Relaxed structures: Fm-3m Cu(111) on Fddd TiSi2(001)

13 cells of Cu(111) on 4 of TiSi2(001), with [3-41] along [110]; the film is strained by +5.0% and +4.4% in the plane and −3.1% along its normal. The learned potential PET-MAD placed the film on the substrate, for up to three pairs of terminations. DFT then relaxed up to 6 Å on each side of the interface, with the rest of the substrate held and the rest of the film rigid, and the same atoms of each slab alone.

The interface (Cu78Si48Ti24), relaxed in r2SCAN+rVV10:
150
Lattice="9.513 0 0 4.7149 8.2623 0 0 0 35.84" pbc="T T F"
Si 2.381 1.488 6.682
Si 7.138 1.488 6.682
Si 4.732 2.642 6.684
Si 9.489 2.642 6.684
Ti 7.11 4.13 6.66
Ti 11.866 4.13 6.66
Si 4.739 5.619 6.682
Si 9.495 5.619 6.682
Si 7.09 6.773 6.684
Si 11.846 6.773 6.684
Ti 9.467 8.261 6.66
Ti 14.224 8.261 6.66
Ti 2.377 -0.001 8.763
Ti 7.134 -0.001 8.763
Si 4.777 1.376 8.79
Si 9.534 1.376 8.79
Si 2.334 2.752 8.789
Si 7.091 2.752 8.789
Ti 4.735 4.131 8.763
Ti 9.491 4.131 8.763
Si 7.135 5.507 8.79
Si 11.891 5.507 8.79
Si 4.692 6.883 8.789
Si 9.448 6.883 8.789
Si 1.158 0.661 10.895
Si 5.915 0.661 10.895
Ti 3.556 2.065 10.898
Ti 8.313 2.065 10.898
Si 5.951 3.47 10.895
Si 10.708 3.47 10.895
Si 3.515 4.792 10.895
Si 8.272 4.792 10.895
Ti 5.913 6.197 10.898
Ti 10.67 6.197 10.898
Si 8.309 7.601 10.895
Si 13.065 7.601 10.895
Si 3.528 0.666 13.022
Si 8.283 0.663 13.017
Ti 5.937 2.067 13.019
Ti 10.691 2.069 13.016
Si 3.584 3.461 13.017
Si 8.33 3.47 13.011
Si 5.876 4.803 13.02
Si 10.64 4.795 13.014
Ti 8.284 6.197 13.018
Ti 13.04 6.195 13.022
Si 5.934 7.601 13.023
Si 10.696 7.598 13.021
Si 7.171 1.392 15.147
Si 4.707 2.738 15.148
Si 9.46 2.751 15.133
Ti 2.365 4.137 15.134
Ti 7.101 4.133 15.143
Si 9.515 5.51 15.142
Ti 9.507 0.021 15.154
Si 2.41 1.4 15.155
Si 4.759 5.534 15.158
Si 7.051 6.882 15.155
Si 11.798 6.859 15.165
Ti 9.462 8.236 15.154
Si 4.831 1.36 17.235
Ti 2.393 0.002 17.302
Ti 7.129 0.035 17.31
Si 9.608 1.503 17.271
Si 7.097 2.724 17.256
Si 2.431 2.779 17.262
Ti 4.77 4.12 17.308
Ti 9.455 4.115 17.282
Si 7.024 5.534 17.256
Si 11.887 5.508 17.287
Si 9.476 6.757 17.285
Si 4.602 6.917 17.271
Cu 3.698 1.96 19.137
Cu 9.571 0.229 19.248
Cu 6.078 1.827 19.231
Cu 8.42 2.32 19.182
Cu 10.502 5.48 19.229
Cu 8.162 6.091 19.179
Cu 5.647 6.216 19.205
Cu 12.634 6.737 19.242
Cu 10.83 2.461 19.273
Cu 6.793 4.104 19.28
Cu 3.145 4.304 19.32
Cu 9.721 7.951 19.312
Cu 7.142 8.256 19.775
Cu 7.697 0.293 20.974
Cu 4.715 3.424 21.033
Cu 8.937 4.487 20.987
Cu 5.186 0.938 21.34
Cu 9.634 1.96 21.315
Cu 7.138 2.723 21.319
Cu 11.367 4.051 21.288
Cu 6.504 5.342 21.326
Cu 3.873 5.794 21.288
Cu 10.868 6.619 21.275
Cu 2.699 1.679 21.373
Cu 8.386 7.096 21.398
Cu 5.53 7.688 21.401
Cu 3.156 3.05 23.25
Cu 10.019 3.534 23.245
Cu 7.538 4.213 23.24
Cu 4.97 4.856 23.248
Cu 13.573 7.41 23.242
Cu 11.091 8.071 23.234
Cu 3.805 0.431 23.28
Cu 1.276 1.017 23.278
Cu 8.19 1.629 23.256
Cu 5.646 2.368 23.261
Cu 11.877 5.488 23.257
Cu 9.371 6.022 23.259
Cu 6.77 6.773 23.302
Cu 9.339 0.606 25.239
Cu 6.775 1.242 25.239
Cu 4.21 1.877 25.239
Cu 1.646 2.513 25.239
Cu 8.595 3.148 25.239
Cu 6.03 3.784 25.239
Cu 3.466 4.419 25.239
Cu 10.414 5.055 25.239
Cu 7.85 5.691 25.239
Cu 5.285 6.326 25.239
Cu 12.234 6.962 25.239
Cu 9.67 7.597 25.239
Cu 7.105 8.233 25.239
Cu 7.868 0.184 27.215
Cu 5.304 0.819 27.215
Cu 2.739 1.455 27.215
Cu 9.688 2.091 27.215
Cu 7.123 2.726 27.215
Cu 4.559 3.362 27.215
Cu 11.508 3.997 27.215
Cu 8.943 4.633 27.215
Cu 6.379 5.268 27.215
Cu 3.814 5.904 27.215
Cu 10.763 6.54 27.215
Cu 8.199 7.175 27.215
Cu 5.634 7.811 27.215
Cu 3.838 0.397 29.172
Cu 1.274 1.033 29.172
Cu 8.223 1.668 29.172
Cu 5.658 2.304 29.172
Cu 3.094 2.939 29.172
Cu 10.043 3.575 29.172
Cu 7.478 4.21 29.172
Cu 4.914 4.846 29.172
Cu 11.862 5.482 29.172
Cu 9.298 6.117 29.172
Cu 6.734 6.753 29.172
Cu 13.682 7.388 29.172
Cu 11.118 8.024 29.172

The strained slab of Fm-3m Cu(111) alone (Cu78), relaxed in r2SCAN+rVV10:
78
Lattice="9.513 0 0 4.7149 8.2623 0 0 0 23.04" pbc="T T F"
Cu 2.377 -0.001 6.602
Cu 9.325 0.635 6.602
Cu 6.761 1.271 6.602
Cu 4.196 1.906 6.602
Cu 1.632 2.542 6.602
Cu 8.581 3.177 6.602
Cu 6.016 3.813 6.602
Cu 3.452 4.448 6.602
Cu 10.4 5.084 6.602
Cu 7.836 5.72 6.602
Cu 5.272 6.355 6.602
Cu 12.22 6.991 6.602
Cu 9.656 7.626 6.602
Cu 7.859 0.212 8.557
Cu 5.294 0.847 8.557
Cu 2.73 1.483 8.557
Cu 9.679 2.118 8.557
Cu 7.114 2.754 8.557
Cu 4.55 3.389 8.557
Cu 11.498 4.025 8.557
Cu 8.934 4.661 8.557
Cu 6.37 5.296 8.557
Cu 3.805 5.932 8.557
Cu 10.754 6.567 8.557
Cu 8.189 7.203 8.557
Cu 5.625 7.838 8.557
Cu 3.827 0.424 10.53
Cu 1.263 1.059 10.53
Cu 8.211 1.695 10.53
Cu 5.647 2.33 10.53
Cu 3.083 2.966 10.53
Cu 10.031 3.601 10.53
Cu 7.467 4.237 10.53
Cu 4.902 4.873 10.53
Cu 11.851 5.508 10.53
Cu 9.287 6.144 10.53
Cu 6.722 6.779 10.53
Cu 13.671 7.415 10.53
Cu 11.107 8.05 10.53
Cu 2.362 0.001 12.505
Cu 9.31 0.637 12.505
Cu 6.746 1.272 12.505
Cu 4.181 1.908 12.505
Cu 1.617 2.543 12.505
Cu 8.566 3.179 12.505
Cu 6.001 3.815 12.505
Cu 3.437 4.45 12.505
Cu 10.386 5.086 12.505
Cu 7.821 5.721 12.505
Cu 5.257 6.357 12.505
Cu 12.205 6.992 12.505
Cu 9.641 7.628 12.505
Cu 7.839 0.215 14.481
Cu 5.275 0.85 14.481
Cu 2.711 1.486 14.481
Cu 9.659 2.122 14.481
Cu 7.095 2.757 14.481
Cu 4.53 3.393 14.481
Cu 11.479 4.028 14.481
Cu 8.915 4.664 14.481
Cu 6.35 5.299 14.481
Cu 3.786 5.935 14.481
Cu 10.734 6.571 14.481
Cu 8.17 7.206 14.481
Cu 5.606 7.842 14.481
Cu 3.81 0.428 16.438
Cu 1.245 1.064 16.438
Cu 8.194 1.699 16.438
Cu 5.63 2.335 16.438
Cu 3.065 2.97 16.438
Cu 10.014 3.606 16.438
Cu 7.449 4.241 16.438
Cu 4.885 4.877 16.438
Cu 11.834 5.513 16.438
Cu 9.269 6.148 16.438
Cu 6.705 6.784 16.438
Cu 13.653 7.419 16.438
Cu 11.089 8.055 16.438
